Relaxed crystal structures

CaTeO3 (P41), relaxed in r2SCAN:
{"group": "P4_1", "cell": {"a": 5.216, "c": 11.593}, "sites": [["Ca", "4a", 0.2143, 0.2121, 0], ["Te", "4a", 0.2553, 0.2872, 0.4896], ["O", "4a", 0.0278, 0.6265, 0.3388], ["O", "4a", 0.0554, 0.8459, 0.9382], ["O", "4a", 0.1015, 0.5091, 0.5968]]}

P2TeO7 (P21), relaxed in r2SCAN:
{"group": "P2_1", "cell": {"a": 4.859, "b": 7.902, "c": 8.268, "beta": 101.58}, "sites": [["Te", "2a", 0.2021, 0.25, 0.216], ["P", "2a", 0.7468, 0.5048, 0.3458], ["P", "2a", 0.391, 0.5778, 0.0264], ["O", "2a", 0.5815, 0.3349, 0.3377], ["O", "2a", 0.0234, 0.4691, 0.2865], ["O", "2a", 0.7836, 0.5963, 0.5031], ["O", "2a", 0.5646, 0.6226, 0.2039], ["O", "2a", 0.274, 0.3956, 0.0351], ["O", "2a", 0.5844, 0.5688, 0.9031], ["O", "2a", 0.1643, 0.7094, 0.9867]]}

P2TeO7 (P1), relaxed in r2SCAN:
{"group": "P1", "cell": {"a": 5.112, "b": 4.799, "c": 6.907, "alpha": 106.8, "beta": 90.77, "gamma": 121.5}, "sites": [["Te", "1a", 0.004, 0.022, 0.009], ["P", "1a", 0.4179, 0.877, 0.2821], ["P", "1a", 0.5574, 0.1599, 0.729], ["O", "1a", 0.1316, 0.5138, 0.1407], ["O", "1a", 0.7292, 0.9257, 0.2564], ["O", "1a", 0.3811, 0.1535, 0.2463], ["O", "1a", 0.8302, 0.4792, 0.709], ["O", "1a", 0.319, 0.2307, 0.8297], ["O", "1a", 0.6359, 0.9768, 0.8469], ["O", "1a", 0.3678, 0.8681, 0.5067]]}

B2Te2O7 (C2), relaxed in r2SCAN:
{"group": "C2", "cell": {"a": 11.958, "b": 5.012, "c": 4.632, "beta": 107.03}, "sites": [["Te", "4c", 0.1559, 0.44, 0.6881], ["B", "4c", 0.1033, 0.0436, 0.1495], ["O", "2a", 0, -0.0941, 0], ["O", "4c", 0.1926, 0.8687, 0.3571], ["O", "4c", 0.1727, 0.1301, 0.9366], ["O", "4c", 0.0775, 0.2814, 0.311]]}

B2TeO5 (C2), relaxed in r2SCAN:
{"group": "C2", "cell": {"a": 16.806, "b": 5.095, "c": 4.627, "beta": 89.25}, "sites": [["Te", "4c", 0.1814, 0.534, 0.2574], ["B", "4c", 0.154, -0.0735, 0.7744], ["B", "4c", 0.0301, 0.2426, 0.7321], ["O", "4c", 0.1266, 0.7192, 0.9689], ["O", "4c", 0.2001, 0.8156, 0.5204], ["O", "4c", 0.2161, 0.0953, 0.9109], ["O", "4c", 0.0903, 0.0781, 0.6674], ["O", "2a", 0, 0.2865, 0], ["O", "2b", 0, 0.383, 0.5]]}

P2TeO7 (P1), relaxed in r2SCAN:
{"group": "P1", "cell": {"a": 5.099, "b": 6.297, "c": 6.321, "alpha": 83.88, "beta": 45.82, "gamma": 69.56}, "sites": [["Te", "1a", 0.981, 0, 0.011], ["P", "1a", 0.725, 0.5384, 0.2998], ["P", "1a", 0.0054, 0.1553, 0.4909], ["O", "1a", 0.8757, 0.3433, 0.0692], ["O", "1a", 0.295, 0.6722, 0.5369], ["O", "1a", -0.0138, 0.679, 0.116], ["O", "1a", -0.133, 0.4099, 0.462], ["O", "1a", 0.0295, 0.9964, 0.3078], ["O", "1a", 0.73, 0.1376, 0.8195], ["O", "1a", 0.4134, 1.0997, 0.377]]}

P2TeO7 (Cc), relaxed in r2SCAN:
{"group": "Cc", "cell": {"a": 4.727, "b": 8.832, "c": 12.969, "beta": 91.62}, "sites": [["Te", "4a", 0.009, 1.0337, 0.0045], ["P", "4a", 0.5117, 0.8482, 0.1432], ["P", "4a", 0.5021, 0.2041, 0.8662], ["O", "4a", 0.2438, 0.8707, 0.0723], ["O", "4a", 0.7086, 0.98, 0.1459], ["O", "4a", 0.1554, 0.2005, 0.1109], ["O", "4a", 0.8175, 0.1869, 0.8697], ["O", "4a", 0.3689, 0.0746, 0.9313], ["O", "4a", 0.3923, 0.3581, 0.8987], ["O", "4a", 0.3768, 0.8225, 0.2527]]}
